Relaxed structures from a DFT study of a neutral In atom on Ga's site in H-covered GaN(0001)-2×2 with N adatoms

They can include metastable forms and reference structures, such as a clean host or a free molecule. Learned potentials proposed many of the starting structures, and made any amorphous part.

A slab (B3F9Ga59H15InN63), relaxed in r2SCAN+rVV10 with the first 45 atoms held:
150
Lattice="11.0051 0 0 -5.5026 9.5307 0 0 0 27.5" pbc="T T F"
F 0.544 0.077 6
F 2.546 1.078 6
F 7.915 2.021 6
F 6.047 3.254 6
F 8.049 4.255 6
F 2.412 5.198 6
F 0.545 6.431 6
F 2.546 7.432 6
F -3.091 8.375 6
B 1.834 0 6.457
B 7.337 3.177 6.457
B 1.834 6.354 6.457
H 7.337 0 6.987
H -0.917 1.588 6.987
H 4.586 1.588 6.987
H 1.834 3.177 6.987
H -0.917 4.765 6.987
H 4.585 4.765 6.987
H -3.668 6.354 6.987
H -0.917 7.942 6.987
H 4.585 7.942 6.987
N 1.834 0 7.997
N 7.337 0 7.997
N -0.917 1.588 7.997
N 4.586 1.588 7.997
N 1.834 3.177 7.997
N 7.337 3.177 7.997
N -0.917 4.765 7.997
N 4.585 4.765 7.997
N -3.668 6.354 7.997
N 1.834 6.354 7.997
N -0.917 7.942 7.997
N 4.585 7.942 7.997
Ga 3.668 0 8.635
Ga 9.171 0 8.635
Ga 0.917 1.588 8.635
Ga 6.42 1.588 8.635
Ga -1.834 3.177 8.635
Ga 3.668 3.177 8.635
Ga 0.917 4.765 8.635
Ga 6.42 4.765 8.635
Ga -1.834 6.354 8.635
Ga 3.668 6.354 8.635
Ga -4.585 7.942 8.635
Ga 0.917 7.942 8.635
N 3.674 0 10.576
N 9.172 0 10.568
N 0.914 1.594 10.584
N 6.416 1.583 10.576
N -1.827 3.176 10.576
N 3.668 3.177 10.568
N 0.914 4.759 10.576
N 6.416 4.771 10.583
N -1.834 6.353 10.568
N 3.675 6.354 10.576
N 0.914 7.948 10.583
N 6.417 7.937 10.576
Ga 7.338 0.004 11.23
Ga 4.586 1.587 11.224
Ga 10.085 1.59 11.233
Ga 1.835 3.18 11.233
Ga 7.34 3.172 11.214
Ga -0.916 4.764 11.224
Ga 4.581 4.766 11.23
Ga 1.837 6.349 11.214
Ga -3.667 6.358 11.23
Ga -0.922 7.943 11.23
Ga 4.587 7.941 11.224
Ga -3.666 9.527 11.217
N 7.344 0.009 13.172
N 4.585 1.589 13.161
N 10.078 1.587 13.176
N 1.84 3.185 13.176
N 7.343 3.167 13.163
N -0.917 4.766 13.161
N 4.574 4.764 13.172
N 1.84 6.344 13.163
N -3.661 6.363 13.172
N -0.929 7.941 13.171
N 4.585 7.943 13.161
N -3.664 9.522 13.167
Ga 3.674 0.011 13.826
Ga 0.918 1.587 13.787
Ga 6.407 1.59 13.824
Ga -1.829 3.189 13.826
Ga 3.676 3.165 13.83
Ga 0.905 4.767 13.826
Ga 6.421 4.764 13.775
Ga -1.827 6.341 13.829
Ga 3.674 6.366 13.824
Ga 0.918 7.941 13.775
Ga 6.407 7.943 13.826
Ga 3.675 9.518 13.831
N 0.917 1.588 15.708
N 6.42 4.765 15.689
N 0.917 7.942 15.689
N 3.683 0.021 15.778
N 6.393 1.588 15.776
N -1.823 3.2 15.779
N 3.684 3.155 15.781
N 0.891 4.768 15.779
N -1.82 6.33 15.779
N 3.682 6.377 15.776
N 6.394 7.94 15.779
N 3.68 9.507 15.782
Ga 1.826 0.014 16.371
Ga -0.901 1.588 16.371
Ga 1.826 3.163 16.371
Ga 7.324 3.194 16.363
Ga 4.607 4.768 16.363
Ga 7.328 6.334 16.363
Ga 1.826 6.373 16.363
Ga -0.895 7.94 16.363
Ga 1.821 9.513 16.363
Ga 4.584 1.588 16.523
Ga -0.916 4.763 16.524
Ga 4.587 7.943 16.523
N 10.045 1.589 18.262
N 1.856 3.214 18.262
N 7.288 3.214 18.264
N 4.642 4.788 18.264
N 7.328 6.293 18.264
N 1.826 6.414 18.264
N -0.861 7.92 18.264
N -3.647 9.493 18.262
N 1.786 9.493 18.264
N 4.578 1.588 18.708
N -0.913 4.759 18.707
N 4.59 7.949 18.707
Ga 9.048 0.137 19.036
Ga 6.568 1.589 19.038
Ga 9.047 3.04 19.037
Ga 3.612 3.351 19.036
Ga 1.098 4.804 19.037
Ga 6.419 4.765 19.011
Ga 3.594 6.226 19.038
Ga -1.908 6.482 19.037
Ga -4.405 7.904 19.037
Ga 0.917 7.942 19.011
Ga -1.891 9.355 19.037
In 0.917 1.589 19.258
N 8.22 1.589 20.262
N 2.768 4.795 20.262
N -2.734 7.913 20.262
H 6.419 4.765 20.586
H 0.917 7.942 20.586
H 0.918 1.589 20.989
H 8.202 1.589 21.278
H 2.777 4.811 21.278
H -2.725 7.897 21.278

A slab (B3F9Ga59H15InN63), relaxed in r2SCAN+rVV10 with the first 45 atoms held:
150
Lattice="11.0051 0 0 -5.5026 9.5307 0 0 0 27.5" pbc="T T F"
F 0.544 0.077 6
F 2.546 1.078 6
F 7.915 2.021 6
F 6.047 3.254 6
F 8.049 4.255 6
F 2.412 5.198 6
F 0.545 6.431 6
F 2.546 7.432 6
F -3.091 8.375 6
B 1.834 0 6.457
B 7.337 3.177 6.457
B 1.834 6.354 6.457
H 7.337 0 6.987
H -0.917 1.588 6.987
H 4.586 1.588 6.987
H 1.834 3.177 6.987
H -0.917 4.765 6.987
H 4.585 4.765 6.987
H -3.668 6.354 6.987
H -0.917 7.942 6.987
H 4.585 7.942 6.987
N 1.834 0 7.997
N 7.337 0 7.997
N -0.917 1.588 7.997
N 4.586 1.588 7.997
N 1.834 3.177 7.997
N 7.337 3.177 7.997
N -0.917 4.765 7.997
N 4.585 4.765 7.997
N -3.668 6.354 7.997
N 1.834 6.354 7.997
N -0.917 7.942 7.997
N 4.585 7.942 7.997
Ga 3.668 0 8.635
Ga 9.171 0 8.635
Ga 0.917 1.588 8.635
Ga 6.42 1.588 8.635
Ga -1.834 3.177 8.635
Ga 3.668 3.177 8.635
Ga 0.917 4.765 8.635
Ga 6.42 4.765 8.635
Ga -1.834 6.354 8.635
Ga 3.668 6.354 8.635
Ga -4.585 7.942 8.635
Ga 0.917 7.942 8.635
N 3.675 0.002 10.577
N 9.172 0 10.567
N 0.915 1.595 10.584
N 6.415 1.583 10.577
N -1.828 3.176 10.575
N 3.669 3.177 10.568
N 0.915 4.758 10.576
N 6.415 4.77 10.584
N -1.835 6.353 10.567
N 3.676 6.352 10.576
N 0.914 7.947 10.583
N 6.417 7.937 10.575
Ga 7.338 0.005 11.228
Ga 4.585 1.589 11.229
Ga 10.085 1.591 11.231
Ga 1.838 3.181 11.235
Ga 7.339 3.173 11.215
Ga -0.916 4.763 11.222
Ga 4.58 4.764 11.235
Ga 1.837 6.349 11.213
Ga -3.669 6.357 11.231
Ga -0.922 7.944 11.228
Ga 4.587 7.94 11.222
Ga -3.666 9.527 11.215
N 7.345 0.011 13.168
N 4.583 1.593 13.169
N 10.08 1.589 13.173
N 1.846 3.186 13.179
N 7.341 3.169 13.164
N -0.917 4.765 13.158
N 4.572 4.76 13.179
N 1.84 6.344 13.161
N -3.665 6.361 13.173
N -0.93 7.941 13.168
N 4.586 7.942 13.158
N -3.664 9.523 13.164
Ga 3.673 0.01 13.823
Ga 0.921 1.589 13.784
Ga 6.409 1.59 13.823
Ga -1.83 3.189 13.824
Ga 0.905 4.766 13.823
Ga 6.417 4.763 13.784
Ga -1.828 6.34 13.822
Ga 3.674 6.365 13.824
Ga 0.917 7.942 13.769
Ga 6.407 7.945 13.824
Ga 3.678 9.519 13.822
Ga 3.675 3.166 13.854
N 0.922 1.592 15.7
N 6.414 4.763 15.7
N 0.915 7.945 15.68
N 3.681 0.016 15.777
N 6.4 1.586 15.776
N -1.825 3.199 15.778
N 3.682 3.154 15.82
N 0.889 4.767 15.774
N -1.824 6.326 15.77
N 3.681 6.379 15.774
N 6.396 7.945 15.778
N 3.687 9.508 15.77
Ga 1.822 6.375 16.349
Ga 1.826 0.019 16.37
Ga -0.897 1.589 16.36
Ga 1.814 3.167 16.396
Ga 7.324 3.193 16.37
Ga 4.604 4.778 16.396
Ga 7.326 6.337 16.36
Ga -0.897 7.933 16.355
Ga 1.832 9.508 16.355
Ga 4.597 1.569 16.521
Ga -0.92 4.765 16.516
Ga 4.587 7.945 16.516
N 1.805 6.404 18.242
N 1.821 0.046 18.274
N -0.893 1.585 18.258
N 1.707 3.163 18.292
N 7.303 3.212 18.274
N 4.661 4.868 18.292
N 7.328 6.332 18.258
N -0.87 7.909 18.253
N 1.84 9.473 18.253
N 4.664 1.453 18.7
N -0.94 4.769 18.71
N 4.594 7.964 18.71
Ga 9.1 0.137 19.034
Ga 0.883 1.582 19.008
Ga 6.626 1.555 19.034
Ga 9.084 3.033 19.033
Ga 1.045 4.809 19.039
Ga 6.442 4.792 19.008
Ga 3.566 6.265 19.039
Ga -1.917 6.483 19.033
Ga -4.418 7.946 19.033
Ga 0.915 7.946 18.99
Ga -1.908 9.335 19.034
In 3.619 3.262 19.247
N 8.267 1.576 20.253
N 2.654 4.934 20.332
N -2.747 7.925 20.253
H 0.899 1.557 20.588
H 6.457 4.765 20.588
H 0.911 7.953 20.567
H 8.255 1.574 21.269
H 2.6 5.028 21.343
H -2.739 7.934 21.269

A slab (B3F9Ga59H15InN63), relaxed in r2SCAN+rVV10 with the first 45 atoms held:
150
Lattice="11.0051 0 0 -5.5026 9.5307 0 0 0 27.5" pbc="T T F"
F 0.544 0.077 6
F 2.546 1.078 6
F 7.915 2.021 6
F 6.047 3.254 6
F 8.049 4.255 6
F 2.412 5.198 6
F 0.545 6.431 6
F 2.546 7.432 6
F -3.091 8.375 6
B 1.834 0 6.457
B 7.337 3.177 6.457
B 1.834 6.354 6.457
H 7.337 0 6.987
H -0.917 1.588 6.987
H 4.586 1.588 6.987
H 1.834 3.177 6.987
H -0.917 4.765 6.987
H 4.585 4.765 6.987
H -3.668 6.354 6.987
H -0.917 7.942 6.987
H 4.585 7.942 6.987
N 1.834 0 7.997
N 7.337 0 7.997
N -0.917 1.588 7.997
N 4.586 1.588 7.997
N 1.834 3.177 7.997
N 7.337 3.177 7.997
N -0.917 4.765 7.997
N 4.585 4.765 7.997
N -3.668 6.354 7.997
N 1.834 6.354 7.997
N -0.917 7.942 7.997
N 4.585 7.942 7.997
Ga 3.668 0 8.635
Ga 9.171 0 8.635
Ga 0.917 1.588 8.635
Ga 6.42 1.588 8.635
Ga -1.834 3.177 8.635
Ga 3.668 3.177 8.635
Ga 0.917 4.765 8.635
Ga 6.42 4.765 8.635
Ga -1.834 6.354 8.635
Ga 3.668 6.354 8.635
Ga -4.585 7.942 8.635
Ga 0.917 7.942 8.635
N 3.675 0 10.578
N 9.173 0 10.568
N 0.912 1.594 10.582
N 6.416 1.583 10.578
N -1.826 3.177 10.576
N 3.668 3.177 10.57
N 0.913 4.761 10.576
N 6.417 4.772 10.582
N -1.835 6.352 10.568
N 3.674 6.355 10.576
N 0.914 7.946 10.582
N 6.416 7.935 10.576
Ga 7.339 0.001 11.228
Ga 4.586 1.587 11.231
Ga 10.084 1.59 11.234
Ga 1.832 3.181 11.228
Ga 7.341 3.176 11.212
Ga -0.916 4.764 11.225
Ga 4.583 4.77 11.228
Ga 1.837 6.35 11.218
Ga -3.667 6.357 11.234
Ga -0.92 7.94 11.228
Ga 4.587 7.941 11.225
Ga -3.669 9.527 11.212
N 7.349 0.002 13.167
N 4.585 1.589 13.174
N 10.077 1.587 13.179
N 1.833 3.187 13.167
N 7.347 3.174 13.158
N -0.918 4.766 13.163
N 4.578 4.772 13.167
N 1.839 6.345 13.17
N -3.662 6.362 13.179
N -0.925 7.933 13.167
N 4.585 7.943 13.163
N -3.671 9.52 13.158
Ga 0.921 1.587 13.785
Ga 6.423 1.59 13.813
Ga -1.828 3.19 13.828
Ga 3.668 3.178 13.818
Ga 0.903 4.767 13.828
Ga 6.419 4.761 13.785
Ga -1.827 6.34 13.833
Ga 3.674 6.367 13.828
Ga 0.916 7.943 13.785
Ga 6.406 7.943 13.828
Ga -1.837 9.529 13.813
Ga 3.677 9.518 13.833
N 0.927 1.588 15.706
N 6.51 1.589 15.743
N 3.624 3.254 15.746
N 6.415 4.757 15.706
N 0.913 7.95 15.706
N -1.879 9.453 15.743
N -1.802 3.203 15.785
N 0.878 4.78 15.785
N -1.827 6.312 15.788
N 3.675 6.395 15.785
N 6.381 7.927 15.785
N 3.701 9.504 15.788
Ga -0.89 1.589 16.368
Ga 1.806 3.182 16.376
Ga 7.355 3.198 16.377
Ga 4.595 4.792 16.376
Ga 7.323 6.33 16.368
Ga 1.821 6.377 16.368
Ga -0.908 7.916 16.376
Ga -3.696 9.525 16.376
Ga 1.852 9.509 16.376
Ga -0.917 4.765 16.528
Ga 4.586 7.942 16.527
In 4.586 1.587 16.668
N 1.828 0.037 18.288
N -0.868 1.589 18.272
N 1.827 3.14 18.288
N 7.308 3.201 18.288
N 4.62 4.752 18.289
N 7.312 6.311 18.272
N 1.809 6.396 18.272
N -0.882 7.956 18.288
N 1.805 9.507 18.288
N -0.917 4.765 18.714
N 4.586 7.943 18.714
Ga 9.094 0.146 19.042
Ga 0.921 1.589 19.015
N 4.585 1.589 18.97
Ga 9.094 3.031 19.043
Ga 1.081 4.772 19.043
Ga 6.417 4.762 19.015
Ga 3.581 6.215 19.042
Ga -1.922 6.493 19.042
Ga -4.421 7.936 19.043
Ga 0.915 7.946 19.015
Ga 6.607 1.589 19.138
Ga 3.574 3.339 19.137
Ga -1.928 9.369 19.138
N 8.286 1.589 20.28
N 2.736 4.794 20.28
N -2.766 7.915 20.28
H 0.915 1.588 20.592
H 6.42 4.767 20.593
H 0.918 7.941 20.592
H 8.31 1.589 21.295
H 2.724 4.814 21.295
H -2.779 7.894 21.295

A slab (B3F9Ga59H15InN63), relaxed in r2SCAN+rVV10 with the first 45 atoms held:
150
Lattice="11.0051 0 0 -5.5026 9.5307 0 0 0 27.5" pbc="T T F"
F 0.544 0.077 6
F 2.546 1.078 6
F 7.915 2.021 6
F 6.047 3.254 6
F 8.049 4.255 6
F 2.412 5.198 6
F 0.545 6.431 6
F 2.546 7.432 6
F -3.091 8.375 6
B 1.834 0 6.457
B 7.337 3.177 6.457
B 1.834 6.354 6.457
H 7.337 0 6.987
H -0.917 1.588 6.987
H 4.586 1.588 6.987
H 1.834 3.177 6.987
H -0.917 4.765 6.987
H 4.585 4.765 6.987
H -3.668 6.354 6.987
H -0.917 7.942 6.987
H 4.585 7.942 6.987
N 1.834 0 7.997
N 7.337 0 7.997
N -0.917 1.588 7.997
N 4.586 1.588 7.997
N 1.834 3.177 7.997
N 7.337 3.177 7.997
N -0.917 4.765 7.997
N 4.585 4.765 7.997
N -3.668 6.354 7.997
N 1.834 6.354 7.997
N -0.917 7.942 7.997
N 4.585 7.942 7.997
Ga 3.668 0 8.635
Ga 9.171 0 8.635
Ga 0.917 1.588 8.635
Ga 6.42 1.588 8.635
Ga -1.834 3.177 8.635
Ga 3.668 3.177 8.635
Ga 0.917 4.765 8.635
Ga 6.42 4.765 8.635
Ga -1.834 6.354 8.635
Ga 3.668 6.354 8.635
Ga -4.585 7.942 8.635
Ga 0.917 7.942 8.635
N 0.914 1.595 10.587
N 6.418 1.583 10.575
N -1.829 3.178 10.573
N 3.667 3.177 10.572
N 0.915 4.759 10.58
N 6.417 4.77 10.583
N -1.834 6.355 10.567
N 3.676 6.355 10.575
N 0.913 7.948 10.583
N 6.415 7.935 10.574
N -1.826 9.53 10.573
N 3.668 9.529 10.566
Ga 7.338 0.004 11.231
Ga 4.589 1.585 11.222
Ga 10.079 1.59 11.227
Ga 1.836 3.181 11.244
Ga 7.339 3.173 11.217
Ga -0.919 4.765 11.222
Ga 4.583 4.769 11.23
Ga -3.667 6.357 11.231
Ga 1.838 6.353 11.214
Ga -0.921 7.943 11.234
Ga 4.587 7.941 11.227
Ga -3.664 9.523 11.21
N 7.344 0.008 13.171
N 4.592 1.583 13.156
N 10.065 1.587 13.164
N 1.841 3.186 13.2
N 7.342 3.168 13.167
N -0.927 4.769 13.156
N 4.58 4.771 13.17
N -3.662 6.363 13.171
N 1.843 6.353 13.161
N -0.928 7.941 13.176
N 4.585 7.943 13.165
N -3.657 9.511 13.156
Ga 3.674 0.013 13.829
Ga 0.905 1.565 13.761
Ga 6.413 1.588 13.829
Ga -1.828 3.19 13.829
Ga 3.7 3.165 13.822
Ga 0.893 4.788 13.817
Ga 6.425 4.766 13.785
Ga -1.832 6.346 13.834
Ga 3.673 6.365 13.833
Ga 0.918 7.945 13.785
Ga 6.407 7.939 13.828
Ga 3.672 9.516 13.833
N 0.844 1.461 15.658
N 6.444 4.769 15.7
N 0.91 7.964 15.7
N 3.68 0.032 15.787
N 6.423 1.583 15.782
N -1.812 3.203 15.787
N 3.822 3.152 15.759
N 0.82 4.886 15.755
N -1.84 6.354 15.785
N 3.677 6.369 15.79
N 6.386 7.918 15.782
N 3.664 9.489 15.784
Ga 10.077 1.565 16.375
In 1.82 3.153 16.424
Ga 7.335 3.195 16.374
Ga 4.641 4.778 16.384
Ga 7.325 6.337 16.381
Ga 1.818 6.407 16.385
Ga -0.9 7.95 16.374
Ga -3.683 9.508 16.375
Ga 1.825 9.513 16.381
Ga 4.628 1.578 16.534
Ga -0.946 4.796 16.534
Ga 4.584 7.938 16.528
N 1.818 0.037 18.276
N -0.876 1.593 18.276
N 7.319 3.217 18.277
N 4.625 4.769 18.288
N 7.314 6.316 18.283
N 1.818 6.39 18.288
N -0.874 7.947 18.276
N 1.813 9.493 18.283
N 1.799 3.116 18.513
N 4.598 1.596 18.742
N -0.916 4.779 18.742
N 4.592 7.954 18.714
Ga 6.423 4.765 19.021
Ga 0.915 7.945 19.021
Ga 9.087 0.148 19.051
Ga 0.883 1.529 19.093
Ga 6.594 1.591 19.058
Ga 9.092 3.041 19.051
Ga 3.61 3.341 19.133
Ga 1.089 4.797 19.134
Ga 3.599 6.233 19.06
Ga -1.919 6.506 19.057
Ga -4.414 7.943 19.052
Ga -1.912 9.394 19.051
N 8.258 1.594 20.266
N 2.804 4.857 20.325
N -2.749 7.948 20.266
H 6.425 4.755 20.597
H 0.906 7.941 20.597
H 0.79 1.368 20.657
H 8.259 1.591 21.282
H 2.833 4.906 21.34
H -2.751 7.948 21.282

A slab (B3F9Ga59H15InN63), relaxed in r2SCAN+rVV10 with the first 45 atoms held:
150
Lattice="11.0051 0 0 -5.5026 9.5307 0 0 0 27.5" pbc="T T F"
F 0.544 0.077 6
F 2.546 1.078 6
F 7.915 2.021 6
F 6.047 3.254 6
F 8.049 4.255 6
F 2.412 5.198 6
F 0.545 6.431 6
F 2.546 7.432 6
F -3.091 8.375 6
B 1.834 0 6.457
B 7.337 3.177 6.457
B 1.834 6.354 6.457
H 7.337 0 6.987
H -0.917 1.588 6.987
H 4.586 1.588 6.987
H 1.834 3.177 6.987
H -0.917 4.765 6.987
H 4.585 4.765 6.987
H -3.668 6.354 6.987
H -0.917 7.942 6.987
H 4.585 7.942 6.987
N 1.834 0 7.997
N 7.337 0 7.997
N -0.917 1.588 7.997
N 4.586 1.588 7.997
N 1.834 3.177 7.997
N 7.337 3.177 7.997
N -0.917 4.765 7.997
N 4.585 4.765 7.997
N -3.668 6.354 7.997
N 1.834 6.354 7.997
N -0.917 7.942 7.997
N 4.585 7.942 7.997
Ga 3.668 0 8.635
Ga 9.171 0 8.635
Ga 0.917 1.588 8.635
Ga 6.42 1.588 8.635
Ga -1.834 3.177 8.635
Ga 3.668 3.177 8.635
Ga 0.917 4.765 8.635
Ga 6.42 4.765 8.635
Ga -1.834 6.354 8.635
Ga 3.668 6.354 8.635
Ga -4.585 7.942 8.635
Ga 0.917 7.942 8.635
N 9.171 0 10.568
N 0.906 1.585 10.579
N 6.428 1.581 10.571
N -1.828 3.177 10.58
N 3.669 3.177 10.585
N 0.907 4.769 10.571
N 6.427 4.773 10.579
N -1.834 6.353 10.568
N 3.671 6.365 10.571
N 0.914 7.947 10.587
N 6.417 7.936 10.58
N -1.832 9.52 10.571
Ga 7.342 0 11.237
Ga 4.599 1.565 11.207
Ga 10.079 1.588 11.237
Ga 1.81 3.181 11.214
Ga 7.339 3.173 11.221
Ga -0.921 4.766 11.231
Ga 4.594 4.788 11.214
Ga 1.837 6.349 11.223
Ga -3.664 6.362 11.238
Ga -0.92 7.938 11.237
Ga 4.588 7.946 11.231
Ga -3.666 9.527 11.221
N 4.659 1.461 13.123
N 1.698 3.187 13.135
N 4.644 4.888 13.135
N 10.051 1.583 13.182
N 7.334 3.168 13.176
N -0.943 4.771 13.17
N 1.844 6.336 13.178
N -3.645 6.383 13.182
N -0.919 7.915 13.18
N 4.594 7.967 13.17
N -3.659 9.529 13.176
N 1.859 9.519 13.181
Ga 0.883 1.576 13.794
Ga 6.437 1.563 13.838
Ga -1.836 3.189 13.838
Ga 0.869 4.777 13.841
Ga 6.447 4.789 13.794
Ga -1.828 6.342 13.847
Ga 3.682 6.401 13.841
Ga 0.922 7.934 13.792
Ga 6.411 7.95 13.838
Ga -1.821 9.503 13.838
Ga 3.676 9.519 13.847
In 3.677 3.163 13.868
N 0.918 1.593 15.714
N 6.416 4.767 15.714
N 0.919 7.939 15.711
N 3.685 0.023 15.797
N 6.392 1.586 15.797
N -1.825 3.201 15.795
N 0.89 4.762 15.802
N -1.822 6.332 15.801
N 3.685 6.376 15.802
N 6.395 7.946 15.795
N 3.681 9.509 15.801
N 3.682 3.154 15.982
Ga 1.827 0.02 16.388
Ga -0.901 1.591 16.387
Ga 1.8 3.158 16.44
Ga 7.322 3.193 16.388
Ga 4.619 4.786 16.441
Ga 7.327 6.34 16.387
Ga 1.826 6.368 16.391
Ga -0.896 7.941 16.388
Ga 1.824 9.511 16.388
Ga -0.921 4.766 16.547
Ga 4.587 7.947 16.546
Ga 4.598 1.567 16.597
N 1.814 0.043 18.29
N -0.878 1.593 18.288
N 1.789 3.141 18.34
N 7.309 3.216 18.291
N 4.639 4.786 18.34
N 7.313 6.322 18.288
N 1.812 6.392 18.293
N -0.875 7.947 18.29
N 1.809 9.496 18.29
N -0.924 4.772 18.734
N 4.584 7.952 18.735
N 4.587 1.585 18.764
Ga 0.915 7.945 19.028
Ga 9.085 0.149 19.059
Ga 0.903 1.577 19.05
Ga 6.587 1.59 19.074
Ga 9.084 3.036 19.059
Ga 3.579 3.331 19.075
Ga 1.074 4.778 19.085
Ga 6.436 4.772 19.05
Ga 3.579 6.225 19.085
Ga -1.92 6.503 19.059
Ga -4.42 7.947 19.059
Ga -1.92 9.386 19.074
N 8.255 1.592 20.276
N 2.738 4.787 20.297
N -2.755 7.943 20.276
H 0.883 1.536 20.625
H 6.482 4.768 20.625
H 0.916 7.945 20.604
H 8.258 1.592 21.292
H 2.737 4.788 21.313
H -2.757 7.94 21.292

A slab (B3F9Ga59H15InN63), relaxed in r2SCAN+rVV10 with the first 45 atoms held:
150
Lattice="11.0051 0 0 -5.5026 9.5307 0 0 0 27.5" pbc="T T F"
F 0.544 0.077 6
F 2.546 1.078 6
F 7.915 2.021 6
F 6.047 3.254 6
F 8.049 4.255 6
F 2.412 5.198 6
F 0.545 6.431 6
F 2.546 7.432 6
F -3.091 8.375 6
B 1.834 0 6.457
B 7.337 3.177 6.457
B 1.834 6.354 6.457
H 7.337 0 6.987
H -0.917 1.588 6.987
H 4.586 1.588 6.987
H 1.834 3.177 6.987
H -0.917 4.765 6.987
H 4.585 4.765 6.987
H -3.668 6.354 6.987
H -0.917 7.942 6.987
H 4.585 7.942 6.987
N 1.834 0 7.997
N 7.337 0 7.997
N -0.917 1.588 7.997
N 4.586 1.588 7.997
N 1.834 3.177 7.997
N 7.337 3.177 7.997
N -0.917 4.765 7.997
N 4.585 4.765 7.997
N -3.668 6.354 7.997
N 1.834 6.354 7.997
N -0.917 7.942 7.997
N 4.585 7.942 7.997
Ga 3.668 0 8.635
Ga 9.171 0 8.635
Ga 0.917 1.588 8.635
Ga 6.42 1.588 8.635
Ga -1.834 3.177 8.635
Ga 3.668 3.177 8.635
Ga 0.917 4.765 8.635
Ga 6.42 4.765 8.635
Ga -1.834 6.354 8.635
Ga 3.668 6.354 8.635
Ga -4.585 7.942 8.635
Ga 0.917 7.942 8.635
N 0.914 1.594 10.606
N 6.417 1.583 10.579
N -1.835 3.187 10.571
N 3.681 3.179 10.563
N 0.91 4.771 10.571
N 6.416 4.771 10.583
N -1.834 6.354 10.571
N 3.675 6.354 10.579
N 0.914 7.948 10.583
N 6.412 7.924 10.57
N -1.815 9.529 10.571
N 3.661 9.521 10.563
Ga 7.332 0.002 11.238
Ga 4.587 1.587 11.232
Ga 10.054 1.589 11.213
Ga 1.85 3.207 11.213
Ga 7.333 3.174 11.221
Ga -0.916 4.764 11.232
Ga 4.586 4.771 11.238
Ga -3.666 6.351 11.238
Ga 1.838 6.356 11.222
Ga -0.917 7.939 11.238
Ga 4.586 7.941 11.232
Ga -3.651 9.5 11.196
N 9.921 1.587 13.135
N 1.919 3.321 13.135
N -3.584 9.385 13.125
N 7.316 0.003 13.181
N 4.576 1.589 13.174
N 7.315 3.172 13.172
N -0.913 4.758 13.174
N 4.593 4.785 13.181
N -3.652 6.336 13.181
N 1.849 6.371 13.172
N -0.91 7.919 13.181
N 4.59 7.951 13.174
In 0.918 1.586 13.774
Ga 6.401 1.59 13.839
Ga 3.706 3.192 13.845
Ga 9.138 3.201 13.84
Ga 0.913 4.806 13.84
Ga 6.421 4.763 13.799
Ga -1.824 6.335 13.844
Ga 3.677 6.371 13.839
Ga 0.918 7.94 13.799
Ga 6.416 7.904 13.84
Ga -1.799 9.515 13.84
Ga 3.637 9.506 13.845
N 6.42 4.765 15.716
N 0.918 7.941 15.716
N 3.681 0.019 15.799
N 6.392 1.588 15.796
N -1.824 3.197 15.799
N 3.682 3.157 15.802
N 0.895 4.767 15.799
N -1.82 6.329 15.799
N 3.683 6.378 15.796
N 6.397 7.94 15.799
N 3.679 9.509 15.802
N 0.917 1.588 15.857
Ga 1.834 0 16.426
Ga -0.916 1.588 16.426
Ga 1.834 3.176 16.426
Ga 7.323 3.193 16.392
Ga 4.607 4.769 16.392
Ga 7.329 6.333 16.392
Ga 1.827 6.373 16.392
Ga -0.896 7.939 16.392
Ga 1.82 9.514 16.392
Ga 4.584 1.588 16.544
Ga -0.915 4.763 16.544
Ga 4.587 7.943 16.544
N 1.818 0.028 18.324
N -0.884 1.588 18.324
N 1.817 3.148 18.324
N 7.313 3.213 18.293
N 4.629 4.768 18.293
N 7.317 6.315 18.293
N 1.815 6.392 18.293
N -0.874 7.94 18.293
N 1.81 9.494 18.293
N 4.584 1.588 18.74
N -0.916 4.763 18.74
N 4.586 7.943 18.74
Ga 0.917 1.588 19.043
Ga 6.42 4.765 19.03
Ga 0.917 7.942 19.03
Ga 9.079 0.142 19.08
Ga 6.58 1.588 19.067
Ga 9.079 3.034 19.08
Ga 3.591 3.327 19.08
Ga 1.086 4.773 19.08
Ga 3.588 6.215 19.067
Ga -1.914 6.493 19.066
Ga -4.416 7.934 19.08
Ga -1.912 9.38 19.08
N 8.232 1.588 20.291
N 2.763 4.784 20.291
N -2.74 7.922 20.291
H 0.917 1.588 20.62
H 6.42 4.765 20.607
H 0.917 7.942 20.607
H 8.218 1.588 21.307
H 2.769 4.796 21.307
H -2.733 7.91 21.307
